Relaxed point defects in HfGe2 (Cmcm)

Each is one defect in a periodic cell, named by the atoms that it adds and removes. Nearby atoms may have rearranged, and its site needn't be the most stable one. Unless it was free, the lattice is the bulk crystal's, which may come from another functional.

P in place of one Hf atom (Ge36Hf17P), relaxed in r2SCAN:
54
Lattice="-5.6817 -7.5232 0 0 -15.0464 0 0 0 11.2397" pbc="T T T"
Ge -3.684 -18.774 0.937
Ge -1.884 -15.906 0.937
Hf -3.815 -13.475 0.937
P 0 -12.639 0.937
Ge -1.998 -11.251 0.937
Ge 0 -8.457 0.937
Ge -3.798 -8.383 0.937
Hf -1.866 -5.952 0.937
Ge 0 -3.779 0.937
Hf -3.791 -16.666 2.817
Ge -1.812 -14.181 2.763
Ge -3.808 -11.314 2.83
Hf -1.891 -9.142 2.817
Ge -3.87 -6.658 2.763
Ge 0 -6.68 2.812
Ge -1.874 -3.79 2.83
Hf 0 -1.615 2.828
Ge 0 -11.241 2.915
Ge -3.765 -18.848 4.7
Ge -1.912 -15.915 4.678
Hf -3.788 -13.477 4.676
Hf 0 -13.478 4.708
Ge -1.917 -11.324 4.7
Ge -3.77 -8.392 4.678
Ge 0 -8.43 4.703
Hf -1.894 -5.954 4.676
Ge 0 -3.776 4.687
Hf -3.781 -16.685 6.556
Ge -1.911 -14.178 6.556
Ge -3.81 -11.3 6.556
Ge 0 -11.313 6.556
Hf -1.901 -9.162 6.556
Ge -3.77 -6.655 6.556
Ge 0 -6.622 6.556
Ge -1.872 -3.777 6.556
Hf 0 -1.605 6.556
Ge -3.765 -18.848 8.413
Ge -1.912 -15.915 8.435
Hf -3.788 -13.477 8.437
Hf 0 -13.478 8.405
Ge -1.917 -11.324 8.413
Ge -3.77 -8.392 8.435
Ge 0 -8.43 8.41
Hf -1.894 -5.954 8.437
Ge 0 -3.776 8.426
Ge 0 -11.241 10.198
Hf -3.791 -16.666 10.296
Ge -1.812 -14.181 10.35
Ge -3.808 -11.314 10.283
Hf -1.891 -9.142 10.296
Ge -3.87 -6.658 10.35
Ge 0 -6.68 10.301
Ge -1.874 -3.79 10.283
Hf 0 -1.615 10.285

P in place of one Ge atom (Ge35Hf18P), relaxed in r2SCAN:
54
Lattice="-5.6817 -7.5232 0 0 -15.0464 0 0 0 11.2397" pbc="T T T"
Ge -3.783 -18.803 0.937
Ge -1.9 -15.919 0.937
Hf -3.813 -13.397 0.937
Hf 0 -13.433 0.937
Ge -1.899 -11.28 0.937
Ge -3.782 -8.395 0.937
Ge 0 -8.415 0.937
Hf -1.869 -5.874 0.937
P 0 -3.766 0.937
Hf -3.794 -16.643 2.814
Ge -1.898 -14.155 2.802
Ge -3.788 -11.282 2.808
Ge 0 -11.279 2.816
Hf -1.888 -9.119 2.814
Ge 0 -6.658 2.819
Ge -3.783 -6.632 2.802
Ge -1.894 -3.759 2.808
Hf 0 -1.651 2.772
Ge -3.787 -18.811 4.681
Ge -1.883 -15.935 4.673
Hf -3.785 -13.447 4.684
Hf 0 -13.443 4.689
Ge -1.894 -11.288 4.681
Ge -3.799 -8.412 4.673
Ge 0 -8.422 4.689
Hf -1.897 -5.924 4.684
Ge 0 -3.773 4.68
Hf -3.778 -16.644 6.556
Ge -1.891 -14.161 6.556
Ge -3.783 -11.281 6.556
Ge 0 -11.277 6.556
Hf -1.904 -9.12 6.556
Ge -3.79 -6.638 6.556
Ge 0 -6.638 6.556
Ge -1.898 -3.758 6.556
Hf 0 -1.605 6.556
Ge -3.787 -18.811 8.432
Ge -1.883 -15.935 8.44
Hf -3.785 -13.447 8.429
Hf 0 -13.443 8.424
Ge -1.894 -11.288 8.432
Ge -3.799 -8.412 8.44
Ge 0 -8.422 8.424
Hf -1.897 -5.924 8.429
Ge 0 -3.773 8.433
Hf -3.794 -16.643 10.299
Ge -1.898 -14.155 10.311
Ge -3.788 -11.282 10.305
Ge 0 -11.279 10.297
Hf -1.888 -9.119 10.299
Ge 0 -6.658 10.294
Ge -3.783 -6.632 10.311
Ge -1.894 -3.759 10.305
Hf 0 -1.651 10.34
